Relaxed structures from a DFT study of B on S's site in free-standing monolayer 2H-WS2

They can include metastable forms and reference structures, such as a clean host or a free molecule. Learned potentials proposed many of the starting structures, and made any amorphous part.

A slab (BS71W36, charge -1), relaxed in r2SCAN+rVV10:
108
Lattice="19.0199 0 0 -9.5099 16.4717 0 0 0 19" pbc="T T F"
S 0.002 1.829 7.895
S 3.213 1.813 7.913
S 15.809 1.813 7.912
S -1.591 4.62 7.911
S 1.591 4.62 7.913
S -7.889 15.529 7.914
S 7.89 15.528 7.913
S 6.356 1.827 7.964
S 9.51 1.829 7.978
S 12.665 1.827 7.963
S 4.761 4.578 7.962
S 7.928 4.575 7.978
S 11.092 4.576 7.977
S 14.26 4.578 7.961
S -3.175 7.335 7.963
S 0 7.347 7.952
S 3.176 7.336 7.964
S 6.342 7.322 7.978
S 9.51 7.32 7.982
S 12.678 7.323 7.977
S -4.754 10.066 7.978
S -1.585 10.074 7.973
S 1.586 10.074 7.973
S 4.755 10.066 7.978
S 7.924 10.063 7.978
S 11.096 10.064 7.978
S -6.329 12.799 7.965
S -3.163 12.807 7.973
S 0 12.811 7.977
S 3.164 12.807 7.973
S 6.33 12.799 7.964
S 9.51 12.805 7.962
S -4.732 15.543 7.953
S 4.733 15.543 7.952
S -1.578 15.552 7.973
S 1.578 15.552 7.973
W 1.616 2.762 9.443
W 17.406 2.762 9.442
W 9.511 16.437 9.444
W 4.757 2.734 9.509
W 7.925 2.743 9.539
W 11.096 2.743 9.538
W 14.264 2.734 9.508
W -3.161 5.496 9.508
W 0 5.501 9.491
W 3.162 5.497 9.508
W 6.338 5.489 9.534
W 9.51 5.489 9.543
W 12.682 5.489 9.534
W -4.753 8.236 9.538
W -1.585 8.241 9.527
W 1.586 8.241 9.527
W 4.754 8.236 9.538
W 7.924 8.236 9.543
W 11.096 8.236 9.543
W -6.338 10.982 9.539
W -3.168 10.982 9.54
W 0.001 10.982 9.539
W 3.169 10.982 9.539
W 6.339 10.982 9.538
W 9.51 10.983 9.535
W -7.915 13.731 9.509
W -4.75 13.723 9.528
W -1.583 13.725 9.539
W 1.584 13.725 9.539
W 4.751 13.723 9.528
W 7.916 13.73 9.509
W -6.33 16.466 9.492
W -3.164 16.469 9.528
W 0 16.469 9.539
W 3.166 16.469 9.527
W 6.331 16.466 9.491
B 0.001 1.83 10.443
S 3.132 1.826 11.05
S 15.89 1.826 11.049
S -1.562 4.543 11.049
S 1.562 4.544 11.048
S -7.94 15.593 11.049
S 7.941 15.592 11.049
S 6.329 1.827 11.091
S 9.511 1.829 11.102
S 12.693 1.827 11.09
S 4.739 4.566 11.077
S 7.92 4.573 11.101
S 11.101 4.573 11.101
S 14.282 4.565 11.076
S -3.161 7.311 11.09
S 0 7.31 11.078
S 3.162 7.312 11.09
S 6.336 7.317 11.101
S 9.51 7.32 11.105
S 12.685 7.317 11.101
S -4.753 10.066 11.102
S -1.583 10.063 11.099
S 1.585 10.063 11.099
S 4.754 10.066 11.102
S 7.926 10.071 11.102
S 11.094 10.071 11.102
S -6.343 12.822 11.091
S -3.171 12.813 11.1
S 0.001 12.811 11.102
S 3.173 12.814 11.099
S 6.344 12.822 11.091
S 9.51 12.83 11.078
S -4.763 15.561 11.079
S -1.587 15.557 11.1
S 1.589 15.557 11.099
S 4.765 15.561 11.078

A slab (BS71W36, charge -1), relaxed in HSE06:
108
Lattice="18.9535 0 0 -9.4768 16.4142 0 0 0 19" pbc="T T F"
S 0.001 1.823 7.903
S 3.204 1.807 7.913
S 15.75 1.807 7.912
S -1.587 4.606 7.912
S 1.587 4.607 7.913
S -7.861 15.472 7.914
S 7.861 15.472 7.914
S 6.334 1.821 7.966
S 9.477 1.823 7.979
S 12.62 1.821 7.965
S 4.745 4.563 7.965
S 7.9 4.56 7.979
S 11.053 4.56 7.979
S 14.209 4.563 7.964
S -3.164 7.31 7.965
S 0 7.32 7.954
S 3.165 7.311 7.965
S 6.32 7.297 7.979
S 9.477 7.295 7.984
S 12.634 7.298 7.979
S -4.737 10.031 7.979
S -1.58 10.039 7.974
S 1.58 10.039 7.973
S 4.738 10.031 7.979
S 7.897 10.028 7.979
S 11.057 10.028 7.98
S -6.307 12.754 7.966
S -3.152 12.762 7.974
S 0 12.767 7.978
S 3.152 12.762 7.974
S 6.308 12.754 7.965
S 9.477 12.759 7.965
S -4.717 15.49 7.955
S -1.573 15.498 7.974
S 1.572 15.499 7.974
S 4.717 15.49 7.954
W 1.614 2.756 9.439
W 17.341 2.754 9.437
W 9.477 16.375 9.44
W 4.741 2.725 9.507
W 7.897 2.734 9.535
W 11.057 2.734 9.535
W 14.213 2.725 9.506
W -3.151 5.478 9.506
W 0 5.48 9.488
W 3.151 5.479 9.506
W 6.317 5.47 9.532
W 9.477 5.47 9.54
W 12.637 5.471 9.531
W -4.736 8.208 9.535
W -1.58 8.212 9.524
W 1.58 8.213 9.524
W 4.737 8.208 9.535
W 7.896 8.208 9.54
W 11.057 8.208 9.54
W -6.316 10.944 9.535
W -3.157 10.944 9.536
W 0 10.944 9.535
W 3.157 10.944 9.536
W 6.316 10.944 9.535
W 9.477 10.944 9.532
W -7.887 13.682 9.508
W -4.734 13.675 9.525
W -1.578 13.678 9.535
W 1.579 13.678 9.535
W 4.734 13.675 9.524
W 7.887 13.681 9.507
W -6.31 16.41 9.489
W -3.154 16.412 9.525
W 0 16.412 9.536
W 3.154 16.412 9.524
W 6.31 16.41 9.488
B 0.002 1.823 10.44
S 3.12 1.821 11.043
S 15.834 1.821 11.042
S -1.558 4.527 11.041
S 1.558 4.529 11.042
S -7.914 15.538 11.043
S 7.913 15.536 11.042
S 6.306 1.821 11.084
S 9.477 1.822 11.094
S 12.648 1.821 11.082
S 14.232 4.55 11.069
S 4.722 4.55 11.07
S 7.892 4.557 11.094
S 11.062 4.557 11.093
S -3.151 7.286 11.082
S 0 7.284 11.069
S 3.151 7.287 11.083
S 6.314 7.292 11.094
S 9.477 7.295 11.097
S 12.64 7.292 11.093
S -4.737 10.031 11.094
S -1.578 10.028 11.091
S 1.579 10.028 11.091
S 4.737 10.032 11.093
S 7.898 10.036 11.094
S 11.055 10.036 11.094
S -6.321 12.777 11.084
S -3.161 12.769 11.092
S 0 12.766 11.094
S 3.161 12.769 11.091
S 6.321 12.777 11.083
S 9.477 12.785 11.071
S -4.748 15.508 11.071
S -1.582 15.503 11.092
S 1.583 15.503 11.091
S 4.748 15.508 11.069

A slab (BS71W36, charge -2, net moment 1 μB), relaxed in r2SCAN+rVV10:
108
Lattice="19.0199 0 0 -9.5099 16.4717 0 0 0 19" pbc="T T F"
S 0.001 1.829 7.863
S 3.19 1.819 7.96
S 6.348 1.824 7.999
S 9.51 1.827 8.012
S 12.672 1.824 7.999
S 15.831 1.819 7.96
S -1.585 4.598 7.96
S 1.585 4.597 7.961
S 4.758 4.577 7.996
S 7.927 4.573 8.011
S 11.094 4.574 8.011
S 14.262 4.577 7.995
S -3.169 7.33 7.999
S 0 7.335 7.99
S 3.17 7.33 7.999
S 6.34 7.323 8.011
S 9.51 7.32 8.016
S 12.681 7.323 8.011
S -4.752 10.067 8.012
S -1.584 10.072 8.009
S 1.584 10.072 8.009
S 4.753 10.067 8.012
S 7.923 10.065 8.011
S 11.097 10.065 8.011
S -6.331 12.806 7.999
S -3.164 12.809 8.009
S 0 12.811 8.013
S 3.165 12.809 8.009
S 6.331 12.806 7.999
S 9.51 12.807 7.996
S -7.906 15.545 7.961
S -4.743 15.549 7.99
S 4.743 15.549 7.99
S 7.906 15.544 7.961
S -1.58 15.552 8.009
S 1.58 15.552 8.009
W 0 0.042 9.496
W 3.171 0 9.532
W 15.85 -0.001 9.532
W -1.547 2.723 9.495
W 1.549 2.723 9.495
W 4.753 2.739 9.545
W 14.268 2.74 9.545
W -3.164 5.491 9.546
W 0 5.491 9.532
W 3.164 5.491 9.546
W -7.921 13.731 9.546
W 7.922 13.73 9.546
W 7.922 2.74 9.571
W 11.098 2.741 9.571
W 6.336 5.488 9.567
W 9.51 5.488 9.575
W 12.684 5.488 9.567
W -4.75 8.235 9.571
W -1.582 8.237 9.564
W 1.582 8.237 9.564
W 4.75 8.235 9.571
W 7.923 8.237 9.575
W 11.097 8.237 9.575
W -6.337 10.985 9.571
W -3.167 10.982 9.574
W 0 10.982 9.574
W 3.168 10.982 9.574
W 6.338 10.985 9.571
W 9.51 10.985 9.567
W -4.752 13.728 9.563
W -1.584 13.726 9.574
W 1.584 13.726 9.574
W 4.753 13.728 9.563
W -3.17 16.468 9.563
W 0 16.469 9.574
W 3.17 16.468 9.563
B 0 1.83 10.68
S 3.119 1.834 11.088
S 6.323 1.827 11.125
S 9.51 1.829 11.134
S 12.697 1.827 11.125
S 15.901 1.834 11.087
S -1.563 4.529 11.087
S 1.563 4.529 11.087
S 4.738 4.565 11.112
S 7.919 4.572 11.133
S 11.101 4.572 11.133
S 14.283 4.565 11.112
S -3.159 7.307 11.125
S 0 7.302 11.116
S 3.16 7.307 11.125
S 6.335 7.317 11.133
S 9.51 7.32 11.136
S 12.686 7.317 11.133
S -4.754 10.066 11.134
S -1.583 10.061 11.134
S 1.584 10.061 11.134
S 4.754 10.066 11.134
S 7.925 10.072 11.133
S 11.095 10.072 11.133
S -6.346 12.826 11.125
S -3.173 12.814 11.134
S 0 12.811 11.137
S 3.174 12.815 11.134
S 6.346 12.826 11.125
S 9.51 12.831 11.112
S -7.954 15.599 11.087
S -4.771 15.566 11.116
S -1.589 15.558 11.134
S 1.59 15.557 11.134
S 4.771 15.565 11.116
S 7.954 15.597 11.087

A slab (BS71W36, charge +1), relaxed in rev-vdW-DF2:
108
Lattice="19.0394 0 0 -9.5197 16.4886 0 0 0 19" pbc="T T F"
S -0.002 1.832 7.931
S 3.195 1.839 7.919
S 15.847 1.826 7.939
S -1.601 4.648 7.877
S 1.605 4.604 7.91
S 14.262 4.586 7.947
S -3.184 7.348 7.942
S 0.006 7.349 7.941
S -4.759 10.076 7.947
S -1.583 10.088 7.946
S -6.334 12.805 7.941
S -3.161 12.824 7.947
S 9.517 12.805 7.943
S -7.878 15.527 7.879
S -4.739 15.569 7.943
S 7.909 15.556 7.931
S 6.356 1.835 7.961
S 9.518 1.832 7.967
S 12.683 1.834 7.963
S 4.764 4.582 7.964
S 7.93 4.579 7.968
S 11.097 4.577 7.964
S 3.181 7.337 7.958
S 6.346 7.325 7.966
S 9.512 7.322 7.961
S 12.683 7.33 7.952
S 1.594 10.086 7.956
S 4.759 10.075 7.963
S 7.926 10.067 7.96
S 11.105 10.065 7.951
S 0.007 12.829 7.958
S 3.176 12.828 7.965
S 6.341 12.813 7.959
S -1.576 15.576 7.959
S 1.591 15.575 7.968
S 4.746 15.566 7.959
W 6.353 0.002 9.531
W 9.523 0.001 9.543
W 12.696 0.006 9.543
W 4.755 2.738 9.53
W 7.934 2.747 9.545
W 11.102 2.747 9.544
W 1.615 2.78 9.473
W 14.276 2.753 9.527
W -1.614 2.85 9.471
W -0.018 5.49 9.491
W 3.164 5.499 9.528
W 6.345 5.496 9.543
W 9.516 5.496 9.543
W 12.687 5.502 9.531
W 15.858 5.507 9.507
W 4.76 8.246 9.542
W 7.932 8.24 9.541
W 11.1 8.24 9.533
W 14.274 8.249 9.525
W -1.589 8.256 9.517
W 1.591 8.252 9.527
W -3.172 10.994 9.525
W 0.002 10.995 9.531
W 3.176 10.995 9.54
W 6.344 10.988 9.54
W 9.521 10.983 9.528
W 12.695 10.985 9.524
W -4.751 13.734 9.518
W -1.583 13.741 9.532
W 1.588 13.742 9.541
W 4.766 13.74 9.541
W 7.935 13.732 9.522
W 11.111 13.726 9.505
W -9.458 16.407 9.466
W -6.358 16.472 9.495
W 6.333 16.478 9.526
B -0.115 1.749 10.429
S 3.128 1.818 11.069
S 6.341 1.826 11.112
S 9.519 1.83 11.123
S 12.7 1.841 11.117
S 15.901 1.848 11.076
S -1.58 4.6 11.095
S 1.553 4.559 11.074
S 4.748 4.574 11.107
S 7.929 4.579 11.121
S 11.107 4.583 11.115
S 14.28 4.591 11.099
S -3.173 7.334 11.091
S -0.004 7.318 11.083
S 3.166 7.329 11.108
S 6.344 7.327 11.12
S 9.518 7.328 11.118
S 12.692 7.333 11.108
S -4.759 10.077 11.103
S -1.587 10.077 11.103
S 1.584 10.078 11.11
S 4.759 10.077 11.12
S 7.935 10.076 11.112
S 11.109 10.074 11.106
S -6.343 12.822 11.091
S -3.173 12.824 11.104
S -0.002 12.823 11.112
S 3.176 12.827 11.117
S 6.358 12.825 11.113
S 9.528 12.818 11.095
S -7.918 15.566 11.092
S -4.771 15.573 11.088
S -1.588 15.57 11.112
S 1.591 15.574 11.119
S 4.764 15.574 11.117
S 7.96 15.587 11.078

A slab (BS161W81, charge +1), relaxed in r2SCAN+rVV10:
243
Lattice="28.5298 0 0 -14.2649 24.7075 0 0 0 19" pbc="T T F"
S 3.196 1.837 7.93
S 25.335 1.826 7.941
S 1.605 4.603 7.922
S -1.602 4.655 7.878
S -12.617 23.738 7.878
S 12.656 23.769 7.933
S 0.001 1.832 7.958
S 6.354 1.833 7.976
S 9.517 1.832 7.99
S 12.681 1.832 7.995
S 15.847 1.831 7.995
S 19.011 1.83 7.988
S 22.173 1.833 7.973
S 4.763 4.58 7.979
S 7.929 4.577 7.991
S 11.095 4.576 7.996
S 14.261 4.575 7.995
S 17.426 4.576 7.99
S 20.59 4.577 7.978
S 23.753 4.588 7.955
S 0.005 7.347 7.953
S 3.181 7.334 7.973
S 6.344 7.323 7.99
S 9.51 7.32 7.996
S 12.676 7.319 7.996
S 15.843 7.319 7.992
S 19.009 7.322 7.982
S 22.175 7.332 7.967
S -3.188 7.351 7.952
S -4.763 10.081 7.968
S -1.586 10.085 7.962
S 1.591 10.08 7.973
S 4.76 10.072 7.987
S 7.926 10.065 7.994
S 11.092 10.063 7.995
S 14.26 10.062 7.991
S 17.428 10.065 7.985
S 20.597 10.07 7.978
S -6.342 12.816 7.976
S -3.17 12.82 7.975
S 0.003 12.821 7.978
S 3.175 12.818 7.986
S 6.342 12.812 7.993
S 9.508 12.807 7.993
S 12.676 12.805 7.99
S 15.846 12.805 7.984
S 19.017 12.809 7.98
S 11.091 15.548 7.987
S 14.261 15.545 7.979
S 17.435 15.547 7.976
S -7.921 15.552 7.976
S -4.752 15.559 7.979
S -1.581 15.563 7.982
S 1.59 15.562 7.988
S 4.757 15.559 7.992
S 7.924 15.554 7.992
S -9.5 18.287 7.968
S -6.332 18.298 7.976
S -3.163 18.304 7.983
S 0.005 18.306 7.989
S 3.174 18.305 7.993
S 6.341 18.301 7.992
S 9.504 18.293 7.984
S 12.673 18.286 7.974
S 15.853 18.282 7.965
S -11.076 21.017 7.95
S -7.91 21.038 7.964
S -4.745 21.046 7.98
S -1.579 21.05 7.989
S 1.589 21.05 7.994
S 4.756 21.048 7.993
S 7.922 21.044 7.987
S 11.087 21.029 7.969
S 14.265 21.02 7.951
S -9.484 23.784 7.954
S -6.326 23.791 7.976
S -3.163 23.794 7.989
S 0.003 23.794 7.994
S 3.17 23.794 7.994
S 6.336 23.792 7.989
S 9.492 23.783 7.972
W 6.348 0 9.531
W 9.513 -0.001 9.549
W 22.191 0.008 9.542
W 4.754 2.735 9.53
W 20.599 2.747 9.544
W 1.625 2.783 9.473
W 23.767 2.754 9.52
W -1.628 2.864 9.457
W -3.183 5.51 9.501
W -0.021 5.489 9.486
W 3.162 5.497 9.528
W 6.339 5.491 9.55
W 19.014 5.494 9.547
W 22.182 5.501 9.529
W 1.589 8.246 9.528
W 4.755 8.24 9.548
W 20.597 8.24 9.539
W 23.764 8.249 9.526
W -1.591 8.251 9.516
W -6.344 10.987 9.538
W -3.172 10.987 9.532
W -0.001 10.987 9.534
W 3.171 10.986 9.546
W 19.016 10.982 9.544
W -7.926 13.726 9.541
W -4.755 13.729 9.54
W -1.585 13.73 9.541
W 1.586 13.73 9.547
W 14.264 13.721 9.548
W 17.434 13.722 9.544
W -9.507 16.465 9.537
W -6.338 16.47 9.54
W -3.169 16.473 9.545
W 0.002 16.474 9.55
W 12.68 16.464 9.543
W 15.85 16.463 9.537
W -7.922 19.212 9.533
W -4.752 19.216 9.543
W 11.093 19.209 9.54
W 14.269 19.203 9.525
W 17.441 19.201 9.525
W -12.67 21.94 9.498
W 12.682 21.949 9.515
W -9.501 21.951 9.517
W -6.336 21.959 9.537
W -3.167 21.962 9.549
W 9.517 21.958 9.54
W -14.196 24.604 9.45
W -11.105 24.687 9.489
W 11.081 24.696 9.517
W 12.682 0.001 9.556
W 15.851 0.001 9.558
W 19.021 0.003 9.554
W 7.927 2.743 9.55
W 11.095 2.745 9.558
W 14.264 2.746 9.559
W 17.433 2.748 9.555
W 9.508 5.49 9.558
W 12.678 5.49 9.56
W 15.846 5.491 9.556
W 7.924 8.235 9.557
W 11.093 8.234 9.559
W 14.262 8.235 9.557
W 17.431 8.237 9.55
W 6.341 10.982 9.555
W 9.509 10.979 9.558
W 12.678 10.978 9.556
W 15.846 10.979 9.551
W 4.756 13.728 9.554
W 7.926 13.725 9.556
W 11.093 13.722 9.554
W 3.173 16.474 9.554
W 6.341 16.472 9.556
W 9.511 16.468 9.552
W -1.582 19.218 9.55
W 1.588 19.219 9.555
W 4.759 19.219 9.556
W 7.928 19.216 9.552
W 0.003 21.964 9.556
W 3.174 21.965 9.557
W 6.342 21.963 9.553
B -0.122 1.744 10.355
S 3.125 1.813 11.052
S 6.333 1.822 11.1
S 9.508 1.826 11.116
S 12.68 1.83 11.121
S 15.851 1.832 11.121
S 19.022 1.835 11.116
S 22.199 1.842 11.101
S 25.394 1.849 11.053
S -1.583 4.597 11.074
S 1.548 4.556 11.057
S 4.742 4.569 11.095
S 7.919 4.572 11.115
S 11.093 4.574 11.122
S 14.264 4.576 11.122
S 17.435 4.579 11.116
S 20.607 4.582 11.102
S 23.775 4.59 11.08
S -3.173 7.331 11.076
S -0.007 7.312 11.067
S 3.16 7.323 11.097
S 6.334 7.319 11.115
S 9.507 7.319 11.122
S 12.678 7.321 11.122
S 15.85 7.322 11.118
S 19.019 7.324 11.109
S 22.188 7.328 11.096
S -4.757 10.071 11.096
S -1.587 10.066 11.092
S 1.579 10.067 11.099
S 4.751 10.068 11.113
S 7.922 10.066 11.12
S 11.094 10.065 11.121
S 14.264 10.066 11.118
S 17.434 10.068 11.112
S 20.604 10.068 11.104
S -6.341 12.813 11.103
S -3.17 12.811 11.101
S -0.003 12.811 11.104
S 3.168 12.813 11.112
S 6.339 12.812 11.119
S 9.51 12.81 11.12
S 12.681 12.81 11.116
S 15.851 12.81 11.111
S 19.02 12.811 11.107
S -7.924 15.555 11.103
S -4.755 15.556 11.105
S -1.585 15.557 11.108
S 1.585 15.557 11.113
S 4.756 15.557 11.118
S 7.927 15.557 11.118
S 11.098 15.555 11.113
S 14.267 15.554 11.107
S 17.436 15.555 11.103
S -9.508 18.297 11.095
S -6.341 18.301 11.102
S -3.17 18.301 11.109
S 0 18.302 11.115
S 3.172 18.303 11.118
S 6.345 18.303 11.118
S 9.515 18.301 11.112
S 12.686 18.299 11.098
S 15.854 18.296 11.093
S -11.091 21.039 11.075
S -7.927 21.045 11.093
S -4.757 21.045 11.106
S -1.585 21.047 11.115
S 1.588 21.048 11.119
S 4.76 21.049 11.119
S 11.11 21.047 11.097
S 14.276 21.038 11.075
S 7.934 21.05 11.111
S -12.665 23.781 11.071
S -9.522 23.789 11.07
S -6.343 23.787 11.101
S -3.171 23.79 11.115
S 0.001 23.793 11.12
S 3.174 23.796 11.12
S 6.348 23.798 11.113
S 9.518 23.795 11.097
S 12.711 23.805 11.053

A slab (BS71W36, net moment 1 μB), relaxed in rev-vdW-DF2:
108
Lattice="19.0394 0 0 -9.5197 16.4886 0 0 0 19" pbc="T T F"
S 0 1.832 7.904
S 3.205 1.826 7.906
S 15.836 1.821 7.917
S -1.596 4.64 7.885
S 1.598 4.611 7.906
S 14.268 4.585 7.944
S -3.182 7.346 7.943
S 0.003 7.352 7.938
S -6.335 12.808 7.943
S 9.518 12.812 7.944
S -7.886 15.535 7.885
S -4.738 15.564 7.939
S 4.744 15.563 7.947
S 7.908 15.552 7.917
S 6.359 1.832 7.953
S 9.519 1.832 7.963
S 12.68 1.831 7.953
S 4.763 4.582 7.955
S 7.932 4.58 7.964
S 11.099 4.579 7.961
S 3.179 7.339 7.953
S 6.346 7.328 7.964
S 9.515 7.326 7.964
S 12.687 7.33 7.956
S -4.759 10.077 7.953
S -1.584 10.086 7.95
S 1.591 10.084 7.956
S 4.759 10.076 7.963
S 7.929 10.071 7.961
S 11.105 10.07 7.956
S -3.164 12.822 7.95
S 0.004 12.827 7.958
S 3.172 12.824 7.961
S 6.339 12.814 7.953
S -1.578 15.572 7.957
S 1.585 15.572 7.961
W 6.352 0 9.526
W 9.521 0 9.538
W 12.692 0.002 9.532
W 4.758 2.737 9.517
W 7.933 2.747 9.539
W 11.105 2.747 9.537
W 14.276 2.746 9.514
W -1.616 2.81 9.455
W 1.618 2.767 9.457
W -3.174 5.506 9.505
W -0.012 5.5 9.49
W 3.163 5.501 9.517
W 6.343 5.494 9.537
W 9.517 5.495 9.54
W 12.691 5.498 9.529
W -4.762 8.247 9.528
W 1.59 8.25 9.526
W 4.758 8.245 9.538
W 7.931 8.243 9.54
W 11.104 8.243 9.535
W -1.588 8.253 9.52
W -6.345 10.989 9.528
W -3.171 10.993 9.529
W 0.001 10.995 9.532
W 3.174 10.994 9.538
W 6.345 10.991 9.537
W 9.52 10.989 9.529
W -7.925 13.735 9.505
W -4.753 13.735 9.52
W -1.584 13.74 9.532
W 1.587 13.741 9.537
W 4.761 13.739 9.532
W 7.93 13.739 9.514
W -9.481 16.432 9.454
W -6.349 16.476 9.491
W 6.335 16.482 9.507
B -0.068 1.792 10.446
S 3.133 1.82 11.064
S 6.338 1.828 11.105
S 9.52 1.831 11.115
S 12.703 1.835 11.107
S 15.902 1.839 11.066
S -1.575 4.577 11.077
S 1.556 4.552 11.064
S 4.745 4.571 11.097
S 7.928 4.578 11.115
S 11.109 4.58 11.111
S 14.288 4.581 11.091
S -3.17 7.327 11.094
S -0.003 7.319 11.085
S 3.165 7.323 11.105
S 6.342 7.325 11.115
S 9.519 7.328 11.115
S 12.695 7.328 11.107
S -4.759 10.077 11.105
S -1.586 10.075 11.104
S 1.585 10.075 11.109
S 4.759 10.077 11.115
S 7.935 10.079 11.111
S 11.107 10.078 11.107
S -6.346 12.828 11.094
S -3.174 12.825 11.105
S -0.001 12.824 11.11
S 3.176 12.827 11.112
S 6.354 12.831 11.107
S 9.524 12.831 11.091
S -7.931 15.584 11.077
S -4.769 15.575 11.086
S -1.589 15.572 11.109
S 1.59 15.574 11.112
S 4.766 15.576 11.102
S 7.957 15.6 11.066
